Relaxed surfaces of CsRb2Hf3TaGe3O16 (Cmc21)

Miller indices refer to the conventional cell with roughly a = 11.5 Å, b = 11.6 Å, c = 16.3 Å. A slab's termination, or an adsorbate's site, needn't be the most stable one. Unless it was free, the lattice is the bulk crystal's, which may come from another functional.

A (110) slab (4 Cs, 12 Ge, 12 Hf, 64 O, 8 Rb and 4 Ta atoms), relaxed in r2SCAN with the first 38 atoms held:
104
Lattice="8.1951 0 0 0 16.3016 0 0 0 32.6567" pbc="T T F"
Rb 4.074 4.019 13.218
Ge 0.091 4.084 13.245
Ge 4.246 8.154 13.189
Ge 4.116 0.004 13.315
Ge 0.076 12.235 13.259
Rb 4.288 12.17 13.286
O 7.283 0.913 14.238
O 5.248 7.142 14.232
O 1.016 7.178 14.181
O 7.363 9.059 14.158
O 1.003 15.329 14.194
O 7.262 5.101 14.258
Ta 7.195 7.045 14.325
O 3.318 9.169 14.266
O 1.173 11.32 14.261
O 7.195 13.1 14.325
O 5.05 15.196 14.287
O 3.205 1.047 14.37
O 1.081 3.169 14.351
Hf 1.307 9.311 14.361
Hf 1.179 1.16 14.486
Hf 7.061 15.124 14.457
O 7.268 7.142 16.272
O 1.17 9.198 16.385
O 1.065 1.018 16.497
O 7.211 15.196 16.47
Rb 0.009 12.17 17.242
Cs 4.19 8.144 17.299
Ge 0.105 8.154 17.285
Ge 8.173 0.004 17.413
Cs 4.088 16.295 17.4
Rb 0.075 4.019 17.457
O 1.068 7.045 18.229
O 7.214 9.169 18.202
O 7.109 1.047 18.314
O 1.01 15.293 18.427
Hf 1.218 6.973 20.241
Hf 7.099 9.311 20.212
O 1.186 0.902 8.27
O 7.144 15.019 8.418
Ge 0.022 16.202 9.008
Cs 4.445 8.535 9.141
Cs 4.318 16.041 9.236
O 2.142 10.25 9.449
Rb 0.075 12.7 9.45
Rb 0.769 3.134 9.631
O 7.237 0.994 10.126
O 1.435 7.428 10.113
O 7.539 9.36 10.095
Ge 1.104 9.167 10.182
O 1.078 15.245 10.258
Hf 7.048 1.117 12.082
O 1.192 4.911 12.146
Hf 1.308 6.877 12.051
O 1.101 9.131 12.138
O 5.083 9.178 12.057
Hf 7.068 9.331 12.059
Ta 1.174 15.215 12.125
O 5.031 1.029 12.239
O 7.221 3.164 12.234
O 7.205 11.295 12.243
O 1.071 13.227 12.226
O 1.013 0.916 12.342
O 3.296 7.004 12.304
O 7.386 7.201 12.305
O 3.124 15.274 12.284
O 7.338 15.323 12.337
Hf 6.947 1.269 20.298
Ta 1.189 15.138 20.338
O 1.115 4.969 20.387
O 3.255 7.125 20.445
O 7.398 7.311 20.415
O 1.128 9.184 20.41
O 5.099 9.288 20.371
O 7.286 11.354 20.403
O 0.934 0.965 20.482
O 4.992 1.024 20.507
O 7.143 3.213 20.47
O 1.055 13.272 20.462
O 3.071 15.366 20.463
O 7.273 15.352 20.46
Ge 4.23 8.191 21.431
Ge 0 4.209 21.489
Ge 0.085 12.206 21.535
Ge 4.064 0.021 21.59
Rb 4.18 4.603 22.016
Rb 4.531 11.783 22.109
Hf 1.302 9.33 22.333
O 0.94 15.371 22.333
Hf 1.122 1.236 22.413
O 5.255 7.209 22.432
O 1.021 7.274 22.374
O 7.398 9.173 22.356
Hf 7.015 15.134 22.381
O 7.259 0.903 22.455
O 0.997 3.18 22.508
O 7.189 5.204 22.466
O 3.292 9.23 22.486
O 1.234 11.351 22.495
O 7.224 13.169 22.549
O 5.028 15.185 22.478
O 3.093 1.006 22.627
Ta 7.194 7.171 22.812
O 7.28 7.271 24.543

A (110) slab (4 Cs, 12 Ge, 12 Hf, 64 O, 8 Rb and 4 Ta atoms), relaxed in r2SCAN:
104
Lattice="8.1951 0 0 0 16.3016 0 0 0 32.6682" pbc="T T F"
Ge 0.084 0.231 7.999
Cs 4.205 15.823 8.63
O 7.024 0.916 9.026
O 7.668 8.386 9.147
O 1.023 15.486 9.121
Rb 6.54 5.78 9.171
O 0.543 7.388 9.205
Hf 7.182 9.189 10.986
Hf 6.932 1.194 11.078
O 1.008 4.964 11.142
Hf 1.252 6.984 11.098
O 5.16 9.077 11.116
O 7.199 11.203 11.104
Ta 0.984 15.19 11.071
O 4.912 0.969 11.165
O 6.987 3.213 11.232
O 0.937 13.274 11.156
O 2.944 15.316 11.209
O 7.195 15.33 11.223
O 0.827 0.936 11.275
O 3.274 6.931 11.252
O 1.05 9.039 11.332
O 7.279 7.075 11.427
Rb 4.337 11.846 12.145
Ge 8.144 4.09 12.217
Ge 4.206 8.086 12.18
Ge 8.169 12.186 12.161
Rb 3.723 3.903 12.263
Ge 3.967 16.289 12.271
O 0.852 15.332 13.094
O 7.125 0.897 13.151
O 0.976 7.165 13.208
O 7.321 9.026 13.153
O 3.272 9.15 13.217
O 1.083 11.322 13.204
O 7.075 13.077 13.201
O 4.907 15.177 13.222
O 3.063 1.047 13.313
O 0.977 3.141 13.259
O 7.21 5.076 13.343
O 5.192 7.136 13.308
Hf 1.027 1.136 13.414
Ta 7.136 7.026 13.403
Hf 1.262 9.318 13.379
Hf 6.916 15.09 13.365
O 7.255 7.13 15.35
O 0.902 1.023 15.422
O 1.152 9.189 15.413
O 7.058 15.192 15.376
Rb 8.163 12.23 16.232
Ge 8.01 0.004 16.329
Cs 4.153 8.124 16.317
Ge 0.102 8.155 16.339
Rb 8.144 4.079 16.436
Cs 3.959 16.275 16.351
O 7.21 9.174 17.246
O 6.96 1.038 17.255
O 1.053 7.042 17.292
O 0.857 15.281 17.319
Hf 6.85 1.167 19.289
Hf 1.196 6.939 19.303
Hf 7.085 9.286 19.254
O 0.901 13.227 19.326
Ta 0.976 15.177 19.265
O 3.205 7.026 19.446
O 5.048 9.197 19.356
O 7.135 11.292 19.409
O 2.92 15.287 19.36
O 0.791 0.875 19.515
O 4.839 0.999 19.451
O 7.028 3.171 19.464
O 1.037 4.926 19.467
O 0.987 9.048 19.517
O 7.135 15.316 19.46
O 7.259 7.181 19.575
Ge 4.145 8.138 20.397
Rb 4.388 12.054 20.405
Rb 3.775 3.696 20.523
Ge 8.138 4.035 20.507
Ge 8.162 12.241 20.451
Ge 3.906 16.237 20.488
O 0.833 15.226 21.241
O 7.062 0.888 21.336
O 0.917 7.179 21.446
O 7.284 9.087 21.393
O 1.125 11.364 21.436
O 4.838 15.082 21.416
O 7.174 5.124 21.512
O 5.168 7.165 21.459
O 3.2 9.12 21.503
O 7.103 13.115 21.526
O 2.952 0.926 21.552
O 0.913 3.052 21.564
Ta 7.128 7.039 21.597
Hf 1.179 9.345 21.59
Hf 6.86 15.135 21.57
Hf 0.93 1.038 21.682
O 0.444 0.235 23.521
O 7.088 7.335 23.547
Rb 1.572 13.931 23.497
O 7.569 15.539 23.463
O 1.088 9.067 23.643
Cs 3.907 7.673 24.038
Ge 8.027 8.382 24.669

A (001) slab (4 Cs, 12 Ge, 12 Hf, 64 O, 8 Rb and 4 Ta atoms), relaxed in r2SCAN with the first 36 atoms held:
104
Lattice="8.1951 0 0 0.1667 16.3893 0 0 0 32.6816" pbc="T T F"
O 7.197 1.099 14.409
O 1.173 7.186 14.409
O 7.281 9.294 14.409
O 1.256 15.381 14.409
Rb 8.204 4.205 15.258
Rb 4.288 8.161 15.258
Ge 8.271 8.187 15.324
Rb 8.287 12.4 15.258
Rb 4.371 16.355 15.258
Ge 8.355 16.382 15.324
O 7.195 7.122 16.188
O 7.278 15.316 16.188
O 1.016 1.006 16.341
O 1.099 9.2 16.341
Hf 7.061 6.989 18.212
Hf 7.144 15.184 18.212
Ta 1.084 1.073 18.285
O 7.211 4.977 18.285
O 5.05 7.16 18.285
Ta 1.167 9.267 18.285
O 7.294 13.171 18.285
O 5.133 15.354 18.285
O 7.263 0.929 18.418
O 3.03 0.979 18.382
O 1.01 3.02 18.382
O 1.003 7.253 18.418
O 7.346 9.124 18.418
O 3.114 9.174 18.382
O 1.094 11.215 18.382
O 1.086 15.448 18.418
Cs 4.088 4.047 19.384
Ge 8.173 4.033 19.394
Ge 4.116 8.132 19.394
Cs 4.172 12.241 19.384
Ge 8.256 12.228 19.394
Ge 4.2 16.326 19.394
O 7.275 7.239 8.072
Ta 7.189 7.162 9.803
O 3.108 0.97 10.121
O 3.271 9.23 10.131
O 1.194 11.37 10.111
O 0.951 3.114 10.17
O 7.205 5.195 10.169
O 5.257 7.219 10.192
O 7.345 13.354 10.213
O 5.34 15.383 10.167
O 7.234 0.848 10.295
Hf 1.135 1.176 10.281
O 1.008 7.278 10.253
O 7.378 9.155 10.256
Hf 1.279 9.339 10.262
O 1.011 15.426 10.289
Ta 7.236 15.232 10.475
Cs 4.115 4.453 10.605
Cs 4.356 12.017 10.685
Ge 4.13 0.023 11.15
Ge 8.201 4.218 11.169
Ge 4.219 8.198 11.183
Ge 0.172 12.244 11.191
O 0.937 0.935 12.204
O 5.038 1.041 12.236
O 7.145 3.253 12.222
O 1.127 4.989 12.25
O 3.249 7.135 12.172
O 1.115 9.209 12.179
O 7.262 11.374 12.191
O 3.406 15.326 12.197
O 7.395 7.314 12.252
O 5.082 9.278 12.27
O 1.176 13.227 12.261
O 7.374 15.396 12.293
Hf 1.22 7.004 12.395
Hf 7.081 9.308 12.393
Hf 6.997 1.329 12.451
Hf 1.46 15.164 12.454
O 0.932 0.913 20.283
O 7.3 7.23 20.301
O 7.111 11.3 20.319
O 7.363 15.389 20.284
O 4.954 1.019 20.404
O 7.131 3.128 20.439
O 1.079 4.919 20.445
O 3.189 7.04 20.363
O 1.013 9.156 20.414
O 1.125 13.121 20.418
O 3.296 15.241 20.404
O 4.978 9.191 20.478
Hf 6.961 9.329 20.512
Hf 6.974 1.063 20.633
Hf 1.177 6.882 20.553
Hf 1.269 15.162 20.601
Ge 0.99 9.199 22.424
O 1.318 7.463 22.481
O 7.435 9.393 22.473
O 1.217 15.253 22.532
O 7.215 0.955 22.557
Rb 0.546 3.224 23.087
O 2.07 10.256 23.126
Rb 4.226 8.545 23.171
Rb 3.919 16.294 23.338
Rb 8.274 12.832 23.389
Ge 0.218 16.298 23.706
O 1.246 0.994 24.293
O 7.375 15.188 24.46

A (111) slab (4 Cs, 12 Ge, 12 Hf, 64 O, 8 Rb and 4 Ta atoms), relaxed in r2SCAN with the first 41 atoms held:
104
Lattice="8.1951 0 0 0.0834 18.2454 0 0 0 30.2356" pbc="T T F"
Cs 4.088 1.812 12.372
Ge 8.173 1.815 12.389
O 1.016 9.677 12.724
O 1.01 0.455 12.84
Ta 7.195 9.494 12.792
O 5.248 9.622 12.752
O 7.281 14.288 12.771
O 7.363 11.368 13.548
O 7.109 2.342 13.662
O 3.318 11.417 13.693
O 1.099 15.973 13.723
Hf 1.307 11.502 13.842
Rb 0.075 5.383 14.231
Rb 4.288 14.538 14.166
Ge 0.076 14.609 14.171
Ta 1.167 17.74 14.536
O 7.268 8.705 14.576
O 1.173 13.341 14.655
O 3.114 17.784 14.663
O 7.346 17.794 14.724
O 4.96 1.365 15.542
Hf 6.972 1.535 15.522
O 7.195 14.903 15.512
O 0.915 1.219 15.589
O 1.17 10.491 15.599
Cs 4.19 9.14 15.943
Ge 0.105 9.155 15.936
Ge 4.116 18.22 16.049
O 1.068 7.74 16.28
O 5.05 16.793 16.419
O 1.003 16.953 16.396
O 7.106 3.285 16.513
Hf 7.061 16.652 16.539
O 7.214 9.649 17.21
O 7.199 0.373 17.282
O 1.084 4.904 17.255
O 3.121 0.433 17.46
Hf 1.096 0.482 17.615
Rb 8.204 12.762 17.7
Rb 3.99 3.606 17.766
Ge 8.202 3.653 17.819
O 5.177 4.603 7.676
O 0.192 4.338 8.089
Hf 6.811 5.235 8.671
O 5.113 1.802 8.772
Cs 5.136 15.084 8.88
Ge 4.7 3.472 8.953
O 6.935 17.425 9.027
O 6.817 7.201 9.131
O 0.501 1.849 9.194
O 1.412 11.596 9.22
Hf 6.902 0.995 9.348
O 3.091 3.723 9.567
Hf 1.129 3.614 9.729
O 1.183 8.341 10.002
Ge 1.269 13.137 10.044
O 2.343 14.416 9.96
O 5.954 4.114 10.098
Rb 4.236 7.829 10.118
O 7.705 13.485 10.072
O 0.29 5.536 10.416
Ge 8.079 7.238 10.371
Hf 1.273 10.239 10.667
Rb 0.494 16.397 10.87
O 3.251 10.265 11.007
O 7.377 10.504 11.054
O 6.973 1.078 11.32
O 0.954 3.092 11.73
O 5.12 12.362 11.747
Hf 7.099 12.553 11.742
O 1.132 12.253 11.785
O 7.316 7.761 11.878
Ge 4.21 10.965 12.264
Hf 1.168 6.737 18.031
O 3.192 6.779 18.284
O 7.326 6.959 18.338
O 0.995 2.341 18.394
O 7.23 15.838 18.386
Hf 7.019 8.811 19.047
O 7.219 4.148 19.177
O 1.031 8.67 19.183
O 5.027 8.727 19.186
O 1.072 17.667 19.323
Ge 4.158 7.261 19.656
Cs 4.184 16.69 19.744
Ge 7.922 16.632 19.814
O 5.212 5.955 20.102
O 0.965 6.089 20.079
O 1.416 12.193 20.133
O 7.144 10.643 20.166
Ta 7.141 5.721 20.368
O 0.596 15.197 20.577
O 6.811 17.403 20.823
O 7.332 7.721 20.925
Rb 7.64 1.903 21.033
O 3.199 7.765 21.036
Hf 1.207 7.955 20.965
Ge 0.285 11.096 21.147
Rb 4.15 10.565 21.318
Ta 1.242 13.649 21.381
O 7.244 4.835 21.88
O 1.199 9.823 21.857
O 2.834 13.875 22.083
O 8.224 12.454 22.313

A (101) slab (6 Cs, 18 Ge, 18 Hf, 96 O, 12 Rb and 6 Ta atoms), relaxed in r2SCAN with the first 64 atoms held:
156
Lattice="11.6484 0 0 0 19.9674 0 0 0 30.5005" pbc="T T F"
O 5.815 1.775 12.794
O 4.423 4.074 12.808
O 7.112 4.071 12.806
O 0.009 11.759 12.794
O 1.401 14.058 12.808
O 10.36 14.055 12.806
O 2.802 1.54 12.897
O 8.667 1.677 12.871
O 5.76 6.773 12.9
O 3.023 11.524 12.897
O 8.806 11.66 12.871
O 0.064 16.757 12.9
Hf 5.735 3.325 14.297
Hf 0.089 13.308 14.297
Ge 2.822 1.667 14.637
Ge 8.646 1.668 14.636
Ge 5.834 6.664 14.64
Ge 3.002 11.651 14.637
Ge 8.827 11.652 14.636
Ge 11.638 16.648 14.64
O 10.063 2.561 15.13
O 7.349 7.37 15.139
O 8.847 9.968 15.096
O 7.41 12.545 15.13
O 10.123 17.353 15.139
O 8.626 19.952 15.096
O 2.843 0.006 15.234
O 1.432 2.582 15.151
O 4.395 7.494 15.227
O 2.982 9.989 15.234
O 4.392 12.565 15.151
O 1.43 17.478 15.227
O 4.239 2.43 15.315
O 7.256 2.457 15.327
O 5.76 5.06 15.322
O 1.585 12.414 15.315
O 10.217 12.441 15.327
O 0.064 15.044 15.322
O 5.833 9.95 15.352
O 11.64 19.933 15.352
Hf 11.559 1.899 16.312
Hf 7.537 9.022 16.308
Ta 4.299 9.081 16.35
Hf 5.914 11.883 16.312
Hf 9.935 19.006 16.308
Ta 1.525 19.065 16.35
Rb 8.684 5.003 16.874
Rb 8.788 14.987 16.874
Rb 2.86 4.888 17.037
Cs 0.072 9.978 16.984
Rb 2.964 14.872 17.037
Cs 5.752 19.962 16.984
O 1.288 0.742 17.513
O 10.247 0.745 17.515
O 5.833 8.429 17.501
O 4.536 10.725 17.513
O 7.226 10.729 17.515
O 11.64 18.413 17.501
O 11.584 3.444 17.607
O 8.847 8.194 17.604
O 2.982 8.331 17.578
O 5.889 13.428 17.607
O 8.626 18.178 17.604
O 2.843 18.315 17.578
O 9.871 5.691 9.004
O 11.322 8.455 9.027
O 5.615 18.107 9.697
Ge 8.442 15.055 9.885
O 1.31 5.752 10.106
Hf 11.219 6.741 10.08
Ge 2.794 4.975 10.299
O 2.756 3.298 10.424
Ge 8.903 5.133 10.359
Ge 11.541 9.541 10.392
O 4.169 5.92 10.49
O 7.338 5.865 10.508
O 1.411 10.407 10.524
O 9.851 15.985 10.537
O 8.697 3.38 10.584
O 10.252 10.73 10.591
O 8.753 13.373 10.605
O 4.339 0.478 10.744
O 7.183 0.637 10.682
O 5.825 3.252 10.651
O 11.629 13.276 10.673
O 1.52 15.864 10.727
O 3.047 13.366 10.791
Ge 5.799 19.529 10.772
O 7.131 15.634 11.091
Hf 5.605 16.785 11.166
O 10.042 5.829 11.542
Hf 1.604 12.106 11.536
Hf 11.384 15.278 11.519
Hf 4.164 2.294 11.629
Ta 7.365 2.393 11.593
Hf 5.819 5.221 11.624
O 11.45 8.209 11.566
Ta 10.057 12.39 11.566
Ge 2.624 14.846 11.577
O 4.043 15.813 11.972
O 5.968 18.412 12.221
Cs 5.943 12.791 12.302
Cs 11.462 3.143 12.458
Rb 3.051 8.507 12.613
Rb 8.978 18.416 12.599
Rb 2.397 18.583 12.575
Rb 8.726 8.238 12.695
Hf 11.56 0.006 19.013
Hf 5.945 9.936 19.009
Ge 11.635 3.422 19.346
Ge 2.972 8.25 19.363
Ge 8.882 8.259 19.372
Ge 5.842 13.365 19.353
Ge 2.86 18.281 19.377
Ge 8.619 18.259 19.358
O 1.569 4.017 19.743
O 10.109 4.131 19.803
O 3.055 6.563 19.752
O 1.588 9.23 19.831
O 4.249 13.974 19.814
O 7.339 14.141 19.813
O 2.778 16.572 19.791
O 8.7 16.574 19.839
O 4.27 19.226 19.845
O 7.262 19.266 19.841
O 0.084 6.528 19.882
O 8.792 6.591 19.898
O 10.26 9.228 19.864
O 5.721 16.664 19.851
O 11.579 1.764 19.989
O 4.392 9.083 19.987
O 7.452 9.084 19.992
O 5.895 11.715 19.986
O 1.44 19.092 20.008
O 10.06 19.057 19.992
Rb 3.172 11.446 20.84
Hf 0.105 8.139 20.876
Hf 4.352 15.753 20.922
Hf 5.803 18.296 20.952
Rb 2.657 1.823 21.147
Hf 1.84 5.542 21.147
Rb 8.974 1.964 21.218
Ta 9.98 5.575 21.227
Rb 8.519 11.881 21.172
Ta 7.578 15.592 21.245
Cs 11.299 16.713 21.426
Cs 5.911 6.326 21.457
O 0.01 4.865 21.926
O 5.888 14.91 21.943
O 3.28 4.571 21.997
O 10.295 7.325 22.047
O 1.563 7.379 22.021
O 4.372 17.399 22.019
O 7.278 17.367 21.989
O 8.663 4.75 22.137
O 8.922 14.804 22.12
